Relaxed structures from a DFT study of an adlayer of MoCp on Si-terminated tetragonal MoSi2(112)

They can include metastable forms and reference structures, such as a clean host or a free molecule. Learned potentials proposed many of the starting structures, and made any amorphous part.

A slab (C15H15Mo27Si60), relaxed in rev-vdW-DF2 with the first 48 atoms held:
117
Lattice="12.8556 0 0 -3.222 9.6417 0 0 0 27.5" pbc="T T F"
Si 3.178 3.18 6
Si 9.606 3.18 6
Si -0.039 6.394 6
Si 6.389 6.394 6
Si 3.172 9.608 6
Si 9.6 9.608 6
Si 5.609 2.397 6.673
Si 12.036 2.397 6.673
Si 2.392 5.611 6.673
Si 8.82 5.611 6.673
Si -0.825 8.825 6.673
Si 5.603 8.825 6.673
Mo 1.581 1.583 7.321
Mo 8.009 1.583 7.321
Mo 4.793 4.797 7.321
Mo 11.22 4.797 7.321
Mo 1.576 8.011 7.321
Mo 8.004 8.011 7.321
Si 3.982 0.769 7.968
Si 10.41 0.769 7.968
Si 0.765 3.983 7.968
Si 7.193 3.983 7.968
Si 3.977 7.197 7.968
Si 10.404 7.197 7.968
Si 3.196 3.199 8.641
Si 9.624 3.199 8.641
Si -0.02 6.413 8.641
Si 6.407 6.413 8.641
Si 3.191 9.627 8.641
Si 9.619 9.627 8.641
Mo 5.597 2.385 9.289
Mo 12.024 2.385 9.289
Mo 2.38 5.599 9.289
Mo 8.808 5.599 9.289
Mo -0.836 8.813 9.289
Mo 5.591 8.813 9.289
Si 1.57 1.571 9.937
Si 7.997 1.571 9.937
Si 4.781 4.785 9.937
Si 11.209 4.785 9.937
Si 1.564 7.999 9.937
Si 7.992 7.999 9.937
Si 4 0.787 10.609
Si 10.428 0.787 10.609
Si 0.784 4.001 10.609
Si 7.212 4.001 10.609
Si 3.995 7.215 10.609
Si 10.423 7.215 10.609
Mo -0.022 6.391 11.225
Mo 6.397 6.419 11.233
Mo 3.193 3.207 11.283
Mo 9.615 3.194 11.287
Mo 3.179 9.613 11.273
Mo 9.624 9.625 11.306
Si 5.601 2.381 11.843
Si 2.392 5.614 11.84
Si 8.801 5.614 11.831
Si 12.027 2.374 11.857
Si -0.823 8.809 11.851
Si 5.582 8.813 11.932
Si 8.018 1.562 12.615
Si 1.564 8.004 12.596
Si 7.978 8.023 12.611
Si 4.804 4.812 12.713
Si 11.212 4.8 12.674
Si 1.587 1.567 12.757
Mo 7.209 4.025 13.134
Mo 10.444 7.213 13.139
Mo 4.02 0.786 13.177
Mo 10.429 0.793 13.206
Mo 0.788 4.013 13.167
Mo 4.005 7.219 13.182
Si 3.184 3.168 13.863
Si 9.578 3.188 13.943
Si -0.086 6.359 13.857
Si 6.359 6.394 13.895
Si 9.573 9.557 14.007
Si 3.159 9.531 14.13
Si 5.73 2.369 14.282
Si -0.817 2.528 14.307
Si 2.405 5.688 14.29
Si 8.842 5.686 14.268
Si -0.738 8.825 14.312
Si 5.679 8.935 14.534
Mo 7.99 1.72 15.201
Mo 1.508 7.899 15.175
Mo 8.024 7.902 15.181
H 7.218 4.329 16.51
H 9.871 3.702 16.637
C 9.029 3.043 16.841
C 7.645 3.379 16.81
H -2.341 8.1 16.882
H -0.331 6.301 17.035
C 9.445 7.962 17.01
H 2.264 5.557 17.066
H 9.245 5.73 17.056
C 1.896 6.581 17.058
C 8.768 6.705 17.054
C 0.523 6.974 17.081
H 3.783 7.796 17.137
H 11.928 0.418 17.217
C 9.137 1.685 17.241
C 6.899 2.231 17.216
C 7.375 6.964 17.231
C 2.696 7.767 17.151
C 0.474 8.397 17.214
C 8.478 8.997 17.183
H 6.583 6.225 17.327
C 7.198 8.373 17.318
C 1.814 8.884 17.255
H -0.417 9.007 17.329
H 5.319 0.281 17.355
H 10.073 1.166 17.383
H 5.821 2.213 17.354
C 7.822 1.177 17.478
H 6.251 8.859 17.513
H 7.572 0.193 17.862

A slab (C15H15Mo27Si60), relaxed in rev-vdW-DF2 with the first 48 atoms held:
117
Lattice="12.8556 0 0 -3.222 9.6417 0 0 0 27.5" pbc="T T F"
Si 3.178 3.18 6
Si 9.606 3.18 6
Si -0.039 6.394 6
Si 6.389 6.394 6
Si 3.172 9.608 6
Si 9.6 9.608 6
Si 5.609 2.397 6.673
Si 12.036 2.397 6.673
Si 2.392 5.611 6.673
Si 8.82 5.611 6.673
Si -0.825 8.825 6.673
Si 5.603 8.825 6.673
Mo 1.581 1.583 7.321
Mo 8.009 1.583 7.321
Mo 4.793 4.797 7.321
Mo 11.22 4.797 7.321
Mo 1.576 8.011 7.321
Mo 8.004 8.011 7.321
Si 3.982 0.769 7.968
Si 10.41 0.769 7.968
Si 0.765 3.983 7.968
Si 7.193 3.983 7.968
Si 3.977 7.197 7.968
Si 10.404 7.197 7.968
Si 3.196 3.199 8.641
Si 9.624 3.199 8.641
Si -0.02 6.413 8.641
Si 6.407 6.413 8.641
Si 3.191 9.627 8.641
Si 9.619 9.627 8.641
Mo 5.597 2.385 9.289
Mo 12.024 2.385 9.289
Mo 2.38 5.599 9.289
Mo 8.808 5.599 9.289
Mo -0.836 8.813 9.289
Mo 5.591 8.813 9.289
Si 1.57 1.571 9.937
Si 7.997 1.571 9.937
Si 4.781 4.785 9.937
Si 11.209 4.785 9.937
Si 1.564 7.999 9.937
Si 7.992 7.999 9.937
Si 4 0.787 10.609
Si 10.428 0.787 10.609
Si 0.784 4.001 10.609
Si 7.212 4.001 10.609
Si 3.995 7.215 10.609
Si 10.423 7.215 10.609
Mo 3.176 3.2 11.225
Mo -0.011 6.399 11.243
Mo 9.624 3.2 11.259
Mo 6.396 6.397 11.258
Mo 3.196 9.63 11.319
Mo 9.605 9.619 11.297
Si 5.586 2.409 11.829
Si -0.83 8.806 11.839
Si 12.018 2.407 11.852
Si 2.394 5.598 11.91
Si 8.817 5.599 11.853
Si 5.586 8.797 11.877
Si 4.777 4.798 12.614
Si 1.587 7.992 12.607
Si 7.984 8 12.603
Si 1.594 1.584 12.676
Si 8.027 1.591 12.722
Si 11.215 4.796 12.755
Mo 3.995 0.798 13.129
Mo 10.433 0.802 13.171
Mo 0.801 4.013 13.167
Mo 7.228 4.026 13.16
Mo 4.008 7.202 13.225
Mo 10.436 7.216 13.161
Si 3.16 3.148 13.845
Si 9.613 3.179 13.862
Si -0.043 6.375 13.887
Si 3.129 9.579 14.008
Si 9.602 9.585 13.963
Si 5.678 2.422 14.243
Si 6.312 6.307 14.161
Si -0.642 2.381 14.306
Si 8.778 5.747 14.318
Si 5.737 8.805 14.344
Si -0.751 8.853 14.281
Si 2.454 5.663 14.494
Mo 4.761 4.592 15.2
Mo 1.486 8.039 15.177
Mo 8.048 8.047 15.193
H -0.191 0.675 16.751
H 3.758 2.188 16.806
H 5.352 0.828 16.877
H 6.454 2.66 16.947
H -2.298 7.853 16.876
C 8.916 9.38 16.919
C 4.247 3.142 16.976
C 5.655 3.394 17.025
C 9.507 8.085 17.014
C 0.442 8.995 17.049
C 1.794 9.449 16.997
H -0.446 9.624 17.017
H 10.008 0.401 17.137
C 7.514 9.236 17.133
C 3.573 4.367 17.2
C 0.464 7.579 17.244
C 2.65 8.323 17.169
H 3.736 8.364 17.18
H 2.493 4.445 17.265
C 5.845 4.78 17.273
H -0.396 6.921 17.343
C 8.478 7.142 17.308
C 1.823 7.172 17.333
H 6.805 5.266 17.374
C 4.562 5.391 17.378
C 7.242 7.853 17.373
H 8.64 6.084 17.494
H 2.147 6.174 17.574
H 4.371 6.433 17.601
H 6.268 7.437 17.604

A slab (C15H15Mo27Si60), relaxed in rev-vdW-DF2 with the first 48 atoms held:
117
Lattice="12.8556 0 0 -3.222 9.6417 0 0 0 27.5" pbc="T T F"
Si 3.178 3.18 6
Si 9.606 3.18 6
Si -0.039 6.394 6
Si 6.389 6.394 6
Si 3.172 9.608 6
Si 9.6 9.608 6
Si 5.609 2.397 6.673
Si 12.036 2.397 6.673
Si 2.392 5.611 6.673
Si 8.82 5.611 6.673
Si -0.825 8.825 6.673
Si 5.603 8.825 6.673
Mo 1.581 1.583 7.321
Mo 8.009 1.583 7.321
Mo 4.793 4.797 7.321
Mo 11.22 4.797 7.321
Mo 1.576 8.011 7.321
Mo 8.004 8.011 7.321
Si 3.982 0.769 7.968
Si 10.41 0.769 7.968
Si 0.765 3.983 7.968
Si 7.193 3.983 7.968
Si 3.977 7.197 7.968
Si 10.404 7.197 7.968
Si 3.196 3.199 8.641
Si 9.624 3.199 8.641
Si -0.02 6.413 8.641
Si 6.407 6.413 8.641
Si 3.191 9.627 8.641
Si 9.619 9.627 8.641
Mo 5.597 2.385 9.289
Mo 12.024 2.385 9.289
Mo 2.38 5.599 9.289
Mo 8.808 5.599 9.289
Mo -0.836 8.813 9.289
Mo 5.591 8.813 9.289
Si 1.57 1.571 9.937
Si 7.997 1.571 9.937
Si 4.781 4.785 9.937
Si 11.209 4.785 9.937
Si 1.564 7.999 9.937
Si 7.992 7.999 9.937
Si 4 0.787 10.609
Si 10.428 0.787 10.609
Si 0.784 4.001 10.609
Si 7.212 4.001 10.609
Si 3.995 7.215 10.609
Si 10.423 7.215 10.609
Mo 3.176 3.199 11.225
Mo -0.011 6.399 11.242
Mo 9.624 3.2 11.259
Mo 6.396 6.397 11.258
Mo 3.196 9.63 11.319
Mo 9.605 9.619 11.297
Si 5.586 2.409 11.827
Si -0.83 8.805 11.841
Si 12.018 2.407 11.852
Si 2.395 5.597 11.91
Si 8.817 5.599 11.853
Si 5.586 8.797 11.876
Si 4.776 4.798 12.616
Si 1.586 7.992 12.607
Si 7.983 7.999 12.603
Si 1.593 1.583 12.675
Si 8.027 1.59 12.722
Si 11.215 4.796 12.755
Mo 3.994 0.797 13.13
Mo 10.433 0.802 13.17
Mo 0.801 4.013 13.167
Mo 7.228 4.026 13.159
Mo 4.008 7.201 13.225
Mo 10.436 7.216 13.162
Si 3.159 3.147 13.845
Si 9.613 3.178 13.862
Si -0.042 6.374 13.885
Si 3.129 9.579 14.009
Si 9.601 9.583 13.965
Si 5.679 2.42 14.238
Si 6.31 6.304 14.165
Si -0.638 2.376 14.305
Si 8.776 5.748 14.318
Si 5.734 8.805 14.341
Si -0.75 8.85 14.286
Si 2.457 5.657 14.493
Mo 4.764 4.582 15.204
Mo 1.492 8.03 15.175
Mo 8.041 8.047 15.193
H 12.613 0.692 16.763
H 3.814 2.13 16.768
H 5.439 0.77 16.931
H 6.501 2.647 16.905
H -2.312 7.89 16.893
C 8.877 9.389 16.928
C 4.286 3.09 16.958
C 5.689 3.365 17.005
C 9.488 8.104 17.023
C 1.85 9.398 17.024
H 9.958 0.376 17.136
C 0.486 8.982 17.072
C 7.476 9.222 17.133
H -0.384 9.635 17.054
C 3.592 4.298 17.211
C 0.467 7.562 17.235
C 2.673 8.242 17.16
H 3.759 8.251 17.154
H 2.511 4.358 17.286
C 5.856 4.748 17.28
H -0.413 6.929 17.325
C 1.813 7.111 17.303
C 8.472 7.143 17.308
H 6.809 5.249 17.389
C 4.563 5.334 17.406
C 7.224 7.834 17.367
H 2.109 6.097 17.513
H 8.649 6.087 17.491
H 6.255 7.402 17.587
H 4.356 6.364 17.667

A slab (C20H20Mo28Si60), relaxed in rev-vdW-DF2 with the first 48 atoms held:
128
Lattice="12.8556 0 0 -3.222 9.6417 0 0 0 27.5" pbc="T T F"
Si 3.178 3.18 6
Si 9.606 3.18 6
Si -0.039 6.394 6
Si 6.389 6.394 6
Si 3.172 9.608 6
Si 9.6 9.608 6
Si 5.609 2.397 6.673
Si 12.036 2.397 6.673
Si 2.392 5.611 6.673
Si 8.82 5.611 6.673
Si -0.825 8.825 6.673
Si 5.603 8.825 6.673
Mo 1.581 1.583 7.321
Mo 8.009 1.583 7.321
Mo 4.793 4.797 7.321
Mo 11.22 4.797 7.321
Mo 1.576 8.011 7.321
Mo 8.004 8.011 7.321
Si 3.982 0.769 7.968
Si 10.41 0.769 7.968
Si 0.765 3.983 7.968
Si 7.193 3.983 7.968
Si 3.977 7.197 7.968
Si 10.404 7.197 7.968
Si 3.196 3.199 8.641
Si 9.624 3.199 8.641
Si -0.02 6.413 8.641
Si 6.407 6.413 8.641
Si 3.191 9.627 8.641
Si 9.619 9.627 8.641
Mo 5.597 2.385 9.289
Mo 12.024 2.385 9.289
Mo 2.38 5.599 9.289
Mo 8.808 5.599 9.289
Mo -0.836 8.813 9.289
Mo 5.591 8.813 9.289
Si 1.57 1.571 9.937
Si 7.997 1.571 9.937
Si 4.781 4.785 9.937
Si 11.209 4.785 9.937
Si 1.564 7.999 9.937
Si 7.992 7.999 9.937
Si 4 0.787 10.609
Si 10.428 0.787 10.609
Si 0.784 4.001 10.609
Si 7.212 4.001 10.609
Si 3.995 7.215 10.609
Si 10.423 7.215 10.609
Mo 3.184 9.626 11.22
Mo 9.611 9.626 11.22
Mo 3.195 3.191 11.264
Mo 9.622 3.191 11.264
Mo -0.025 6.413 11.297
Mo 6.403 6.413 11.297
Si -0.841 8.836 11.837
Si 5.587 8.836 11.837
Si 5.6 2.381 11.924
Si 12.027 2.381 11.924
Si 2.378 5.587 11.86
Si 8.806 5.587 11.86
Si 1.565 1.59 12.61
Si 7.993 1.59 12.61
Si 4.8 4.776 12.61
Si 11.227 4.776 12.61
Si 1.591 8.029 12.694
Si 8.018 8.029 12.694
Mo 3.988 7.231 13.135
Mo 10.416 7.231 13.135
Mo 4.017 0.799 13.155
Mo 10.445 0.799 13.155
Mo 0.793 3.994 13.207
Mo 7.221 3.994 13.207
Si -0.051 6.39 13.931
Si 6.376 6.39 13.931
Si 3.139 9.599 13.871
Si 9.567 9.599 13.87
Si 3.166 3.105 14.112
Si 9.594 3.105 14.112
Si 2.497 5.61 14.305
Si 8.925 5.61 14.305
Si -0.762 8.872 14.265
Si 5.666 8.872 14.265
Si -0.743 2.496 14.511
Si 5.685 2.497 14.511
Mo 1.577 1.432 15.185
Mo 8.005 1.433 15.185
Mo -1.644 4.923 15.19
Mo 4.783 4.923 15.19
H -2.365 7.532 16.498
H 4.062 7.532 16.498
H 0.281 6.872 16.598
H 6.708 6.872 16.598
C -0.566 6.223 16.814
C 5.861 6.223 16.814
C -1.946 6.58 16.801
C 4.481 6.581 16.801
H 3.998 1.511 16.947
H 10.426 1.511 16.948
C 2.227 0.145 17.031
C 8.654 0.145 17.031
H -0.527 8.809 17.022
H 5.9 8.809 17.023
C 2.924 1.39 17.055
C 9.351 1.391 17.055
C 0.83 0.417 17.167
C 7.258 0.418 17.167
C 1.96 2.428 17.241
C 8.388 2.429 17.242
C -0.477 4.863 17.216
C 5.951 4.863 17.217
C 3.723 5.449 17.223
C 10.151 5.449 17.223
H 3.23 9.33 17.206
H 9.658 9.33 17.206
C 0.67 1.824 17.309
C 7.097 1.824 17.309
H 2.187 3.482 17.322
H 8.615 3.482 17.322
H 0.445 4.314 17.337
H 6.872 4.314 17.337
H 2.648 5.45 17.384
H 9.076 5.45 17.384
H -0.271 2.324 17.497
H 6.156 2.324 17.496
C 4.632 4.382 17.48
C 11.06 4.382 17.48
H 4.372 3.411 17.885
H 10.801 3.411 17.885

A slab (C20H20Mo28Si60), relaxed in rev-vdW-DF2 with the first 48 atoms held:
128
Lattice="12.8556 0 0 -3.222 9.6417 0 0 0 27.5" pbc="T T F"
Si 3.178 3.18 6
Si 9.606 3.18 6
Si -0.039 6.394 6
Si 6.389 6.394 6
Si 3.172 9.608 6
Si 9.6 9.608 6
Si 5.609 2.397 6.673
Si 12.036 2.397 6.673
Si 2.392 5.611 6.673
Si 8.82 5.611 6.673
Si -0.825 8.825 6.673
Si 5.603 8.825 6.673
Mo 1.581 1.583 7.321
Mo 8.009 1.583 7.321
Mo 4.793 4.797 7.321
Mo 11.22 4.797 7.321
Mo 1.576 8.011 7.321
Mo 8.004 8.011 7.321
Si 3.982 0.769 7.968
Si 10.41 0.769 7.968
Si 0.765 3.983 7.968
Si 7.193 3.983 7.968
Si 3.977 7.197 7.968
Si 10.404 7.197 7.968
Si 3.196 3.199 8.641
Si 9.624 3.199 8.641
Si -0.02 6.413 8.641
Si 6.407 6.413 8.641
Si 3.191 9.627 8.641
Si 9.619 9.627 8.641
Mo 5.597 2.385 9.289
Mo 12.024 2.385 9.289
Mo 2.38 5.599 9.289
Mo 8.808 5.599 9.289
Mo -0.836 8.813 9.289
Mo 5.591 8.813 9.289
Si 1.57 1.571 9.937
Si 7.997 1.571 9.937
Si 4.781 4.785 9.937
Si 11.209 4.785 9.937
Si 1.564 7.999 9.937
Si 7.992 7.999 9.937
Si 4 0.787 10.609
Si 10.428 0.787 10.609
Si 0.784 4.001 10.609
Si 7.212 4.001 10.609
Si 3.995 7.215 10.609
Si 10.423 7.215 10.609
Mo -0.028 6.41 11.217
Mo 6.4 6.41 11.217
Mo 3.194 3.196 11.301
Mo 9.622 3.196 11.3
Mo 3.19 9.617 11.264
Mo 9.617 9.617 11.264
Si 2.377 5.621 11.828
Si 8.804 5.62 11.828
Si 5.595 2.369 11.863
Si 12.023 2.369 11.862
Si -0.833 8.808 11.925
Si 5.595 8.808 11.925
Si 1.589 1.557 12.62
Si 8.017 1.556 12.619
Si 1.562 8.019 12.611
Si 7.99 8.019 12.612
Si 4.808 4.811 12.692
Si 11.235 4.81 12.692
Mo 0.779 4.015 13.131
Mo 7.207 4.014 13.132
Mo 4.011 0.776 13.212
Mo 10.439 0.776 13.212
Mo -2.413 7.223 13.152
Mo 4.015 7.223 13.153
Si 3.159 3.168 13.944
Si 9.587 3.168 13.942
Si -0.069 6.381 13.861
Si 6.359 6.38 13.862
Si 3.157 9.527 14.129
Si 9.585 9.527 14.13
Si 2.448 5.658 14.243
Si 8.877 5.656 14.241
Si -0.709 2.402 14.305
Si 5.72 2.402 14.309
Si -0.751 8.911 14.511
Si 5.679 8.908 14.512
Mo 1.569 1.685 15.206
Mo 8.001 1.681 15.204
Mo 7.999 7.85 15.187
Mo 1.568 7.853 15.185
H 2.546 4.245 16.539
H 9.018 4.222 16.546
C 2.142 3.279 16.815
C 8.602 3.261 16.817
H -0.076 3.631 16.923
H 6.388 3.638 16.935
H 10.444 2.024 16.986
H 4.001 2.069 17.004
C 0.771 2.955 17.015
C 7.228 2.953 17.021
H 7.148 5.526 17.019
H 0.691 5.55 17.035
H 3.37 6.074 16.973
H 9.822 6.072 16.954
C 2.563 6.799 17.047
C 9.011 6.79 17.038
C 2.917 2.114 17.077
C 9.362 2.084 17.069
C 1.161 6.525 17.088
C 7.61 6.504 17.081
H 3.698 8.714 17.148
C 0.476 7.758 17.248
C 2.745 8.201 17.17
C 9.181 8.191 17.174
H -2.726 8.713 17.156
C 6.916 7.73 17.254
C 1.456 8.801 17.291
C 7.888 8.78 17.305
H 4.476 0.213 17.418
C 8.457 1.05 17.446
C 0.701 1.589 17.41
C 7.141 1.587 17.41
H -0.599 7.849 17.365
H 5.84 7.812 17.375
H 10.9 0.187 17.45
C 2.024 1.07 17.455
H -0.201 1.066 17.695
H 6.232 1.075 17.698
H 2.301 0.086 17.808
H 8.722 0.06 17.79

A slab (C25H25Mo29Si60), relaxed in rev-vdW-DF2 with the first 48 atoms held:
139
Lattice="12.8556 0 0 -3.222 9.6417 0 0 0 27.5" pbc="T T F"
Si 3.178 3.18 6
Si 9.606 3.18 6
Si -0.039 6.394 6
Si 6.389 6.394 6
Si 3.172 9.608 6
Si 9.6 9.608 6
Si 5.609 2.397 6.673
Si 12.036 2.397 6.673
Si 2.392 5.611 6.673
Si 8.82 5.611 6.673
Si -0.825 8.825 6.673
Si 5.603 8.825 6.673
Mo 1.581 1.583 7.321
Mo 8.009 1.583 7.321
Mo 4.793 4.797 7.321
Mo 11.22 4.797 7.321
Mo 1.576 8.011 7.321
Mo 8.004 8.011 7.321
Si 3.982 0.769 7.968
Si 10.41 0.769 7.968
Si 0.765 3.983 7.968
Si 7.193 3.983 7.968
Si 3.977 7.197 7.968
Si 10.404 7.197 7.968
Si 3.196 3.199 8.641
Si 9.624 3.199 8.641
Si -0.02 6.413 8.641
Si 6.407 6.413 8.641
Si 3.191 9.627 8.641
Si 9.619 9.627 8.641
Mo 5.597 2.385 9.289
Mo 12.024 2.385 9.289
Mo 2.38 5.599 9.289
Mo 8.808 5.599 9.289
Mo -0.836 8.813 9.289
Mo 5.591 8.813 9.289
Si 1.57 1.571 9.937
Si 7.997 1.571 9.937
Si 4.781 4.785 9.937
Si 11.209 4.785 9.937
Si 1.564 7.999 9.937
Si 7.992 7.999 9.937
Si 4 0.787 10.609
Si 10.428 0.787 10.609
Si 0.784 4.001 10.609
Si 7.212 4.001 10.609
Si 3.995 7.215 10.609
Si 10.423 7.215 10.609
Mo 3.186 3.19 11.228
Mo 9.619 3.202 11.217
Mo -0.032 6.417 11.26
Mo 6.405 6.398 11.255
Mo 3.194 9.625 11.3
Mo 9.61 9.621 11.269
Si 5.607 8.802 11.837
Si 5.598 2.383 11.851
Si 12.025 2.399 11.908
Si 2.353 5.602 11.892
Si 8.821 5.61 11.913
Si -0.848 8.801 11.954
Si 4.779 4.805 12.546
Si 1.579 1.578 12.589
Si 11.222 4.814 12.628
Si 1.555 7.995 12.645
Si 8.022 8.012 12.618
Si 8.026 1.604 12.7
Mo 10.438 0.812 13.133
Mo 7.218 4.014 13.141
Mo 3.995 7.195 13.141
Mo 4.017 0.794 13.175
Mo 0.782 4.017 13.166
Mo 10.422 7.225 13.216
Si 9.59 3.179 13.838
Si 3.164 3.2 13.881
Si 6.345 6.364 14.026
Si 3.159 9.559 13.967
Si 9.597 9.609 14.078
Si -0.1 6.344 14.181
Si 5.635 8.903 14.247
Si 5.647 2.497 14.298
Si -0.7 2.469 14.44
Si 2.473 5.651 14.394
Si 8.819 5.757 14.455
Si -0.692 8.904 14.53
Mo 1.701 1.662 15.147
Mo 4.811 4.715 15.095
Mo 11.063 4.705 15.205
Mo 1.694 7.943 15.235
Mo 7.84 8.154 15.212
H 4.363 1.29 16.418
H 4.295 7.061 16.416
H 11.527 1.165 16.466
H 7.208 2.976 16.503
C 2.927 2.955 16.647
H 3.56 3.856 16.62
H 6.575 5.577 16.649
H 9.002 0.3 16.732
C 3.379 1.615 16.718
C 11.232 0.176 16.791
C 3.349 7.439 16.791
H 6.917 0.015 16.923
H 9.428 2.699 16.889
C 9.556 4.933 16.95
H 8.507 5.189 16.893
C 6.674 9.344 16.89
C 10.033 3.595 16.996
C 3.032 8.803 17.029
C 1.567 2.986 17.055
C 6.426 3.392 17.135
H 0.951 3.87 17.076
C 5.996 4.774 17.114
C 2.203 6.644 17.119
C 2.312 0.813 17.223
H 2.178 5.561 17.162
C 10.671 5.811 17.187
H -2.209 6.894 17.198
C 8.885 8.766 17.203
C 11.419 3.64 17.294
C 6.724 7.997 17.348
H -2.89 8.832 17.256
C 1.196 1.665 17.442
C -1.041 4.998 17.422
H -0.819 2.78 17.481
C 1.173 7.534 17.534
C 1.701 8.849 17.51
H -0.856 9.398 17.467
H 5.872 7.377 17.592
C 8.082 7.65 17.559
H -0.058 5.349 17.701
H 4.439 0.078 17.918
H 0.273 1.357 17.917
H 0.187 7.27 17.902
H 8.422 6.732 18.016
C 5.824 2.77 18.242
C 5.129 4.949 18.244
H 5.967 1.734 18.548
H 4.652 5.875 18.559
C 5.024 3.72 18.911
H 4.415 3.531 19.795

A slab (C25H25Mo29Si60), relaxed in rev-vdW-DF2 with the first 48 atoms held:
139
Lattice="12.8556 0 0 -3.222 9.6417 0 0 0 27.5" pbc="T T F"
Si 3.178 3.18 6
Si 9.606 3.18 6
Si -0.039 6.394 6
Si 6.389 6.394 6
Si 3.172 9.608 6
Si 9.6 9.608 6
Si 5.609 2.397 6.673
Si 12.036 2.397 6.673
Si 2.392 5.611 6.673
Si 8.82 5.611 6.673
Si -0.825 8.825 6.673
Si 5.603 8.825 6.673
Mo 1.581 1.583 7.321
Mo 8.009 1.583 7.321
Mo 4.793 4.797 7.321
Mo 11.22 4.797 7.321
Mo 1.576 8.011 7.321
Mo 8.004 8.011 7.321
Si 3.982 0.769 7.968
Si 10.41 0.769 7.968
Si 0.765 3.983 7.968
Si 7.193 3.983 7.968
Si 3.977 7.197 7.968
Si 10.404 7.197 7.968
Si 3.196 3.199 8.641
Si 9.624 3.199 8.641
Si -0.02 6.413 8.641
Si 6.407 6.413 8.641
Si 3.191 9.627 8.641
Si 9.619 9.627 8.641
Mo 5.597 2.385 9.289
Mo 12.024 2.385 9.289
Mo 2.38 5.599 9.289
Mo 8.808 5.599 9.289
Mo -0.836 8.813 9.289
Mo 5.591 8.813 9.289
Si 1.57 1.571 9.937
Si 7.997 1.571 9.937
Si 4.781 4.785 9.937
Si 11.209 4.785 9.937
Si 1.564 7.999 9.937
Si 7.992 7.999 9.937
Si 4 0.787 10.609
Si 10.428 0.787 10.609
Si 0.784 4.001 10.609
Si 7.212 4.001 10.609
Si 3.995 7.215 10.609
Si 10.423 7.215 10.609
Mo 9.627 3.197 11.228
Mo 9.601 9.624 11.246
Mo 3.179 3.187 11.254
Mo -0.017 6.413 11.269
Mo 6.399 6.398 11.251
Mo 3.193 9.626 11.28
Si 5.586 2.394 11.816
Si 5.594 8.809 11.839
Si 12.036 2.399 11.907
Si 8.824 5.593 11.879
Si -0.847 8.81 11.927
Si 2.372 5.578 11.95
Si 8.01 7.996 12.545
Si 1.584 1.586 12.627
Si 4.76 4.796 12.623
Si 11.23 4.807 12.626
Si 1.575 7.996 12.612
Si 8.027 1.609 12.714
Mo 10.434 0.81 13.143
Mo 7.231 4.014 13.127
Mo 4.004 0.794 13.178
Mo 0.787 4.002 13.207
Mo 4.019 7.21 13.18
Mo 10.416 7.223 13.159
Si 9.581 3.207 13.886
Si 3.165 9.592 13.89
Si 9.578 9.57 13.919
Si 6.384 6.367 14.036
Si -0.05 6.359 14.104
Si 5.598 2.498 14.203
Si 3.082 3.134 14.178
Si 5.696 8.872 14.26
Si -0.801 2.502 14.439
Si 8.826 5.751 14.37
Si 2.539 5.669 14.526
Si -0.696 8.876 14.473
Mo 7.945 8.107 15.108
Mo 1.45 1.464 15.212
Mo 4.923 4.667 15.217
Mo 11.065 4.863 15.214
Mo 1.7 8.046 15.183
H 6.699 0.574 16.522
H 7.259 3.117 16.486
H 4.364 7.686 16.47
H 9.128 0.655 16.638
H -1.433 7.456 16.618
C 2.889 9.329 16.748
H 11.689 1.875 16.775
H 4.787 2.127 16.843
C 6.387 3.681 16.805
H 6.209 7.603 16.775
C 3.377 7.996 16.78
C -0.114 1.643 16.878
C -1.68 6.437 16.889
H 8.953 6.481 16.883
H 9.382 9.049 16.926
C 0.365 0.308 16.95
C 5.071 3.16 16.984
C 9.863 5.894 16.952
C 6.35 5.063 17.105
H 7.196 5.734 17.086
H 4.094 0.5 17.224
C 0.984 2.519 17.19
H 0.957 3.6 17.22
C -0.768 5.399 17.249
C 2.334 7.143 17.25
C 6.901 8.335 17.208
C 1.53 9.294 17.154
C 9.732 0.091 17.348
C 1.735 0.351 17.312
C 9.955 4.52 17.317
H 0.308 5.5 17.32
C 4.227 4.229 17.412
C 2.113 1.706 17.485
H 9.127 3.837 17.487
C 11.325 4.236 17.536
C 5.028 5.401 17.503
H 2.423 6.083 17.458
C 1.19 7.951 17.486
H -0.885 9.127 17.538
H 3.183 4.144 17.69
H 3.058 2.056 17.877
H 4.725 6.354 17.916
H 0.264 7.61 17.931
H 11.7 3.319 17.962
C 7.625 8.011 18.425
C 10.254 0.575 18.537
H 7.994 7.03 18.717
H 10.145 1.591 18.918
C 7.72 9.155 19.2
H 8.221 9.23 20.165
